Relaxed structures: Ag2InAlTe4

In Ag2InAlTe4, one Ag atom in 10 (site 1 of 2) was replaced by Cd, Au or Pb. All runs used one cell of 40 atoms, in which the atoms and the lattice relaxed.

Ag2InAlTe4 (I-4), relaxed in r2SCAN+rVV10 (our DFT code):
{"group": "I-4", "cell": {"a": 6.408, "c": 12.395}, "sites": [["Ag", "2a", 0, 0, 0], ["Ag", "2d", 0, 0.5, 0.75], ["Al", "2c", 0, 0.5, 0.25], ["In", "2b", 0, 0, 0.5], ["Te", "8g", 0.2374, 0.7416, 0.1307]]}

Ag2InAlTe4 (I-4), relaxed in HISS (our DFT code):
{"group": "I-4", "cell": {"a": 6.439, "c": 12.394}, "sites": [["Ag", "2a", 0, 0, 0], ["Ag", "2d", 0, 0.5, 0.75], ["Al", "2c", 0, 0.5, 0.25], ["In", "2b", 0, 0, 0.5], ["Te", "8g", 0.2364, 0.2622, 0.3698]]}

Ag2InAlTe4 (I-4), relaxed in HSE06 (VASP):
{"group": "I-4", "cell": {"a": 6.453, "c": 12.453}, "sites": [["Ag", "2a", 0, 0, 0], ["Ag", "2d", 0, 0.5, 0.75], ["Al", "2c", 0, 0.5, 0.25], ["In", "2b", 0, 0, 0.5], ["Te", "8g", 0.2373, 0.7385, 0.1305]]}

Cd substituting for Ag (site 1 of 2) in Ag2InAlTe4 (I-4), 1 in 10, relaxed in r2SCAN (our DFT code):
{"group": "I-4", "cell": {"a": 14.438, "c": 12.575}, "sites": [["Ag", "2c", 0, 0.5, 0.25], ["Ag", "8g", 0.0991, 0.7001, 0.5001], ["Ag", "8g", 0.1027, 0.2005, 0.7491], ["Al", "2d", 0, 0.5, 0.75], ["Al", "8g", 0.0982, 0.2011, 0.251], ["Cd", "2a", 0, 0, 0], ["In", "2b", 0, 0, 0.5], ["In", "8g", 0.101, 0.6968, 0.0034], ["Te", "8g", 0.0444, 0.846, 0.3692], ["Te", "8g", 0.0455, 0.3559, 0.632], ["Te", "8g", 0.0552, 0.3443, 0.1316], ["Te", "8g", 0.0565, 0.851, 0.8669], ["Te", "8g", 0.2431, 0.2441, 0.3683]]}

Cd substituting for Ag (site 1 of 2) in Ag2InAlTe4 (I-4), 1 in 10, relaxed in PBEsol (our DFT code):
{"group": "I-4", "cell": {"a": 14.24, "c": 12.541}, "sites": [["Ag", "2c", 0, 0.5, 0.25], ["Ag", "8g", 0.0991, 0.7003, 0.5004], ["Ag", "8g", 0.1025, 0.2001, 0.7494], ["Al", "2d", 0, 0.5, 0.75], ["Al", "8g", 0.0981, 0.2016, 0.251], ["Cd", "2a", 0, 0, 0], ["In", "2b", 0, 0, 0.5], ["In", "8g", 0.1011, 0.6965, 0.0034], ["Te", "8g", 0.0446, 0.3534, 0.6321], ["Te", "8g", 0.0467, 0.845, 0.3693], ["Te", "8g", 0.0548, 0.8508, 0.8664], ["Te", "8g", 0.0562, 0.347, 0.1312], ["Te", "8g", 0.2433, 0.7545, 0.6316]]}

Cd substituting for Ag (site 1 of 2) in Ag2InAlTe4 (I-4), 1 in 10, relaxed in r2SCAN+rVV10 (our DFT code):
{"group": "I-4", "cell": {"a": 14.351, "c": 12.503}, "sites": [["Ag", "2c", 0, 0.5, 0.25], ["Ag", "8g", 0.0989, 0.7001, 0.5001], ["Ag", "8g", 0.1026, 0.2004, 0.7494], ["Al", "2d", 0, 0.5, 0.75], ["Al", "8g", 0.0982, 0.2012, 0.251], ["Cd", "2a", 0, 0, 0], ["In", "2b", 0, 0, 0.5], ["In", "8g", 0.1011, 0.6967, 0.0035], ["Te", "8g", 0.0449, 0.8459, 0.3692], ["Te", "8g", 0.0454, 0.3554, 0.632], ["Te", "8g", 0.0554, 0.3449, 0.1314], ["Te", "8g", 0.0562, 0.8508, 0.8669], ["Te", "8g", 0.2436, 0.2438, 0.3685]]}

Cd substituting for Ag (site 1 of 2) in Ag2InAlTe4 (I-4), 1 in 10, relaxed in HSE06 (VASP):
{"group": "I-4", "cell": {"a": 14.453, "c": 12.56}, "sites": [["Ag", "2c", 0, 0.5, 0.25], ["Ag", "8g", 0.0993, 0.7001, 0.5002], ["Ag", "8g", 0.1026, 0.2005, 0.749], ["Al", "2d", 0, 0.5, 0.75], ["Al", "8g", 0.0981, 0.2011, 0.2512], ["Cd", "2a", 0, 0, 0], ["In", "2b", 0, 0, 0.5], ["In", "8g", 0.1009, 0.6969, 0.0032], ["Te", "8g", 0.0437, 0.8465, 0.3695], ["Te", "8g", 0.046, 0.3567, 0.6316], ["Te", "8g", 0.0547, 0.3435, 0.1313], ["Te", "8g", 0.0573, 0.8508, 0.8672], ["Te", "8g", 0.2424, 0.2447, 0.3685]]}

Au substituting for Ag (site 1 of 2) in Ag2InAlTe4 (I-4), 1 in 10, relaxed in r2SCAN (our DFT code):
{"group": "I-4", "cell": {"a": 14.399, "c": 12.468}, "sites": [["Ag", "2c", 0, 0.5, 0.25], ["Ag", "8g", 0.0995, 0.6996, 0.4999], ["Ag", "8g", 0.0998, 0.2003, 0.7504], ["Al", "2d", 0, 0.5, 0.75], ["Al", "8g", 0.0992, 0.1992, 0.2492], ["Au", "2a", 0, 0, 0], ["In", "2b", 0, 0, 0.5], ["In", "8g", 0.1006, 0.701, 0.0005], ["Te", "8g", 0.0441, 0.8469, 0.3692], ["Te", "8g", 0.0474, 0.3565, 0.6307], ["Te", "8g", 0.0529, 0.3434, 0.1306], ["Te", "8g", 0.055, 0.855, 0.871], ["Te", "8g", 0.2433, 0.2457, 0.3685]]}

Au substituting for Ag (site 1 of 2) in Ag2InAlTe4 (I-4), 1 in 10, relaxed in PBEsol (our DFT code):
{"group": "I-4", "cell": {"a": 14.204, "c": 12.438}, "sites": [["Ag", "2c", 0, 0.5, 0.25], ["Ag", "8g", 0.0998, 0.6998, 0.4998], ["Ag", "8g", 0.1001, 0.2004, 0.7501], ["Al", "2d", 0, 0.5, 0.75], ["Al", "8g", 0.0994, 0.1994, 0.2493], ["Au", "2a", 0, 0, 0], ["In", "2b", 0, 0, 0.5], ["In", "8g", 0.1005, 0.7007, 0.0003], ["Te", "8g", 0.0461, 0.3541, 0.6305], ["Te", "8g", 0.0464, 0.846, 0.3693], ["Te", "8g", 0.0527, 0.8553, 0.8706], ["Te", "8g", 0.0539, 0.3458, 0.1306], ["Te", "8g", 0.245, 0.7543, 0.6312]]}

Au substituting for Ag (site 1 of 2) in Ag2InAlTe4 (I-4), 1 in 10, relaxed in r2SCAN+rVV10 (our DFT code):
{"group": "I-4", "cell": {"a": 14.312, "c": 12.395}, "sites": [["Ag", "2c", 0, 0.5, 0.25], ["Ag", "8g", 0.0995, 0.6996, 0.4998], ["Ag", "8g", 0.0999, 0.2004, 0.7504], ["Al", "2d", 0, 0.5, 0.75], ["Al", "8g", 0.0992, 0.1992, 0.2492], ["Au", "2a", 0, 0, 0], ["In", "2b", 0, 0, 0.5], ["In", "8g", 0.1006, 0.701, 0.0005], ["Te", "8g", 0.0447, 0.8468, 0.3692], ["Te", "8g", 0.0472, 0.356, 0.6306], ["Te", "8g", 0.053, 0.3439, 0.1305], ["Te", "8g", 0.0545, 0.855, 0.8709], ["Te", "8g", 0.2438, 0.2455, 0.3686]]}

Au substituting for Ag (site 1 of 2) in Ag2InAlTe4 (I-4), 1 in 10, relaxed in HISS (our DFT code):
{"group": "I-4", "cell": {"a": 14.374, "c": 12.395}, "sites": [["Ag", "2c", 0, 0.5, 0.25], ["Ag", "8g", 0.0993, 0.6995, 0.5001], ["Ag", "8g", 0.0997, 0.2002, 0.7506], ["Al", "2d", 0, 0.5, 0.75], ["Al", "8g", 0.0992, 0.1992, 0.2492], ["Au", "2a", 0, 0, 0], ["In", "2b", 0, 0, 0.5], ["In", "8g", 0.1005, 0.7012, 0.0006], ["Te", "8g", 0.0427, 0.8479, 0.3698], ["Te", "8g", 0.0488, 0.358, 0.6302], ["Te", "8g", 0.0519, 0.3419, 0.1301], ["Te", "8g", 0.0564, 0.8545, 0.8719], ["Te", "8g", 0.2419, 0.2466, 0.3691]]}

Au substituting for Ag (site 1 of 2) in Ag2InAlTe4 (I-4), 1 in 10, relaxed in HSE06 (VASP):
{"group": "I-4", "cell": {"a": 14.408, "c": 12.452}, "sites": [["Ag", "2c", 0, 0.5, 0.25], ["Ag", "8g", 0.0993, 0.6996, 0.5], ["Ag", "8g", 0.0997, 0.2003, 0.7506], ["Al", "2d", 0, 0.5, 0.75], ["Al", "8g", 0.0992, 0.1992, 0.2492], ["Au", "2a", 0, 0, 0], ["In", "2b", 0, 0, 0.5], ["In", "8g", 0.1005, 0.7011, 0.0006], ["Te", "8g", 0.0434, 0.8473, 0.3694], ["Te", "8g", 0.048, 0.3573, 0.6305], ["Te", "8g", 0.0525, 0.3426, 0.1304], ["Te", "8g", 0.0557, 0.8549, 0.8715], ["Te", "8g", 0.2426, 0.246, 0.3688]]}

Pb substituting for Ag (site 1 of 2) in Ag2InAlTe4 (I-4), 1 in 10, relaxed in r2SCAN (our DFT code):
{"group": "I-4", "cell": {"a": 14.551, "c": 12.593}, "sites": [["Ag", "2c", 0, 0.5, 0.25], ["Ag", "8g", 0.1019, 0.7024, 0.4988], ["Ag", "8g", 0.1064, 0.2019, 0.7445], ["Al", "2d", 0, 0.5, 0.75], ["Al", "8g", 0.101, 0.2042, 0.2541], ["In", "2b", 0, 0, 0.5], ["In", "8g", 0.0988, 0.6919, 0.0017], ["Pb", "2a", 0, 0, 0], ["Te", "8g", 0.0414, 0.3561, 0.6307], ["Te", "8g", 0.0423, 0.846, 0.3688], ["Te", "8g", 0.0564, 0.3446, 0.132], ["Te", "8g", 0.0607, 0.8376, 0.8553], ["Te", "8g", 0.2437, 0.2486, 0.3723]]}

Pb substituting for Ag (site 1 of 2) in Ag2InAlTe4 (I-4), 1 in 10, relaxed in PBEsol (our DFT code):
{"group": "I-4", "cell": {"a": 14.337, "c": 12.58}, "sites": [["Ag", "2c", 0, 0.5, 0.25], ["Ag", "8g", 0.1014, 0.7019, 0.4994], ["Ag", "8g", 0.1065, 0.2017, 0.7446], ["Al", "2d", 0, 0.5, 0.75], ["Al", "8g", 0.1008, 0.2048, 0.2547], ["In", "2b", 0, 0, 0.5], ["In", "8g", 0.0986, 0.6925, 0.0021], ["Pb", "2a", 0, 0, 0], ["Te", "8g", 0.0414, 0.3538, 0.6305], ["Te", "8g", 0.0449, 0.8448, 0.3694], ["Te", "8g", 0.0575, 0.3474, 0.132], ["Te", "8g", 0.0588, 0.8375, 0.8537], ["Te", "8g", 0.2465, 0.2476, 0.3725]]}

Pb substituting for Ag (site 1 of 2) in Ag2InAlTe4 (I-4), 1 in 10, relaxed in r2SCAN+rVV10 (our DFT code):
{"group": "I-4", "cell": {"a": 14.466, "c": 12.511}, "sites": [["Ag", "2c", 0, 0.5, 0.25], ["Ag", "8g", 0.1022, 0.7029, 0.4987], ["Ag", "8g", 0.1066, 0.2019, 0.7444], ["Al", "2d", 0, 0.5, 0.75], ["Al", "8g", 0.1012, 0.2041, 0.254], ["In", "2b", 0, 0, 0.5], ["In", "8g", 0.0985, 0.6914, 0.0018], ["Pb", "2a", 0, 0, 0], ["Te", "8g", 0.0409, 0.3554, 0.6306], ["Te", "8g", 0.0426, 0.8461, 0.3687], ["Te", "8g", 0.0569, 0.3453, 0.132], ["Te", "8g", 0.0602, 0.8371, 0.8552], ["Te", "8g", 0.2442, 0.2488, 0.3726]]}

Pb substituting for Ag (site 1 of 2) in Ag2InAlTe4 (I-4), 1 in 10, relaxed in HSE06 (VASP):
{"group": "I-4", "cell": {"a": 14.574, "c": 12.565}, "sites": [["Ag", "2c", 0, 0.5, 0.25], ["Ag", "8g", 0.1022, 0.7025, 0.499], ["Ag", "8g", 0.1058, 0.2014, 0.7453], ["Al", "2d", 0, 0.5, 0.75], ["Al", "8g", 0.1007, 0.2042, 0.2538], ["In", "2b", 0, 0, 0.5], ["In", "8g", 0.0992, 0.6916, 0.0014], ["Pb", "2a", 0, 0, 0], ["Te", "8g", 0.0416, 0.8465, 0.369], ["Te", "8g", 0.0417, 0.3565, 0.6309], ["Te", "8g", 0.0557, 0.3439, 0.1313], ["Te", "8g", 0.0618, 0.8377, 0.8564], ["Te", "8g", 0.2426, 0.2492, 0.3721]]}
